Relaxed structures from a DFT study of interstitial H next to interstitial H in La2O3 (P-3m1)

They can include metastable forms, forms that only their symmetry keeps from distorting, and reference structures, such as a clean host or a free molecule. Many lattices were held, and may come from another functional. Learned potentials proposed many of the starting structures, and made any amorphous part.

A supercell with the defect (2 H, 48 La and 72 O atoms, charge -1, net moment 1 μB), relaxed in HSE06:
122
Lattice="0 13.6321 0 11.8057 -6.816 0 0 -6.816 -12.254" pbc="T T T"
O 7.885 -6.808 -12.253
O 1.968 3.405 -12.21
La 9.856 -7.955 -10.743
La 5.954 -7.926 -10.748
La 0 -4.564 -10.743
La 3.936 -4.559 -10.742
La 7.89 -4.534 -10.738
La 1.965 -1.19 -10.749
La 5.874 -1.121 -10.743
La 9.787 -1.115 -10.742
La 0.074 2.314 -10.667
La 3.874 2.316 -10.678
La 7.855 2.278 -10.742
La 1.983 5.617 -10.677
O 7.885 -9.089 -10.082
O 11.802 -9.102 -10.081
O 1.969 -5.683 -10.101
O 5.908 -5.671 -10.083
O 9.847 -5.696 -10.108
O 3.937 -2.285 -10.081
O 7.831 -2.259 -10.088
O 11.734 -2.194 -10.138
O 1.975 1.026 -10.122
O 5.897 1.141 -10.102
O 9.829 1.145 -10.081
O 4.034 4.601 -10.119
H 9.815 -3.411 -9.194
H 1.965 3.408 -9.187
O 11.802 -11.345 -8.3
O 5.897 -7.957 -8.279
O 9.829 -7.961 -8.3
O 7.83 -4.557 -8.294
O 3.937 -4.529 -8.299
O 1.968 -1.131 -8.279
O 5.909 -1.145 -8.298
O 9.848 -1.12 -8.273
O 4.037 2.22 -8.262
O 7.885 2.273 -8.299
O 1.969 5.792 -8.26
O 11.735 -4.627 -8.243
La 1.987 1.203 -7.705
La 0.074 4.499 -7.714
La 3.871 4.505 -7.704
La 5.873 -5.695 -7.638
La 9.786 -5.7 -7.64
La -0.001 -2.252 -7.638
La 3.936 -2.255 -7.638
La 7.891 -2.282 -7.644
La 5.954 1.11 -7.633
La 9.856 1.139 -7.638
La 7.855 4.538 -7.64
La 1.966 8.007 -7.632
O 1.968 3.413 -6.172
O 11.77 -6.866 -6.077
O 7.856 -6.823 -6.126
O 1.966 -3.392 -6.116
O 5.896 -3.398 -6.1
O 9.796 -3.426 -6.102
O 3.962 -0.026 -6.099
O 7.886 -0.009 -6.129
O 5.941 3.397 -6.098
O 9.845 3.409 -6.108
O 0.003 6.858 -6.089
O 3.938 6.86 -6.097
La 9.85 -7.955 -4.606
La 11.792 -4.555 -4.628
La 3.939 -4.543 -4.589
La 7.866 -4.538 -4.604
La 1.962 -1.133 -4.61
La 5.895 -1.143 -4.606
La 9.845 -1.133 -4.626
La 3.947 2.263 -4.623
La 7.873 2.28 -4.601
La 11.803 2.271 -4.588
La 1.966 5.701 -4.627
La 5.899 5.678 -4.622
O 9.834 -5.681 -3.956
O 7.872 -2.268 -3.953
O 1.966 1.138 -3.973
O 5.906 1.134 -3.958
O 0.005 4.541 -3.983
O 3.929 4.542 -3.981
O 7.871 4.545 -3.951
O 3.932 -2.27 -3.932
O 9.842 1.138 -3.942
O 1.969 7.957 -3.935
O 5.898 7.954 -3.943
O 0.001 11.356 -3.926
O 7.869 -4.543 -2.173
O 1.965 -1.136 -2.155
O 5.906 -1.133 -2.17
O 9.842 -1.136 -2.183
O 0.001 2.276 -2.2
O 3.932 2.272 -2.196
O 7.871 2.27 -2.174
O 1.968 5.677 -2.192
O 5.9 5.679 -2.186
O 9.835 5.683 -2.169
O 0.005 9.091 -2.144
O 3.93 9.092 -2.147
La 9.848 -5.675 -1.521
La 3.946 -2.26 -1.504
La 7.874 -2.277 -1.526
La 11.803 -2.271 -1.539
La 1.964 1.135 -1.517
La 5.894 1.144 -1.521
La 9.844 1.136 -1.501
La 3.939 4.546 -1.538
La 7.867 4.539 -1.522
La 11.793 4.554 -1.499
La 1.967 7.933 -1.5
La 5.897 7.953 -1.505
O 11.773 -6.768 -0.042
O 5.936 -3.395 -0.024
O 9.846 -3.408 -0.018
O 3.96 0.029 -0.033
O 1.967 3.394 -0.013
O 5.894 3.399 -0.026
O 9.796 3.424 -0.026
O 0.005 6.778 -0.033
O 3.942 6.771 -0.036
O 7.856 6.823 -0.001
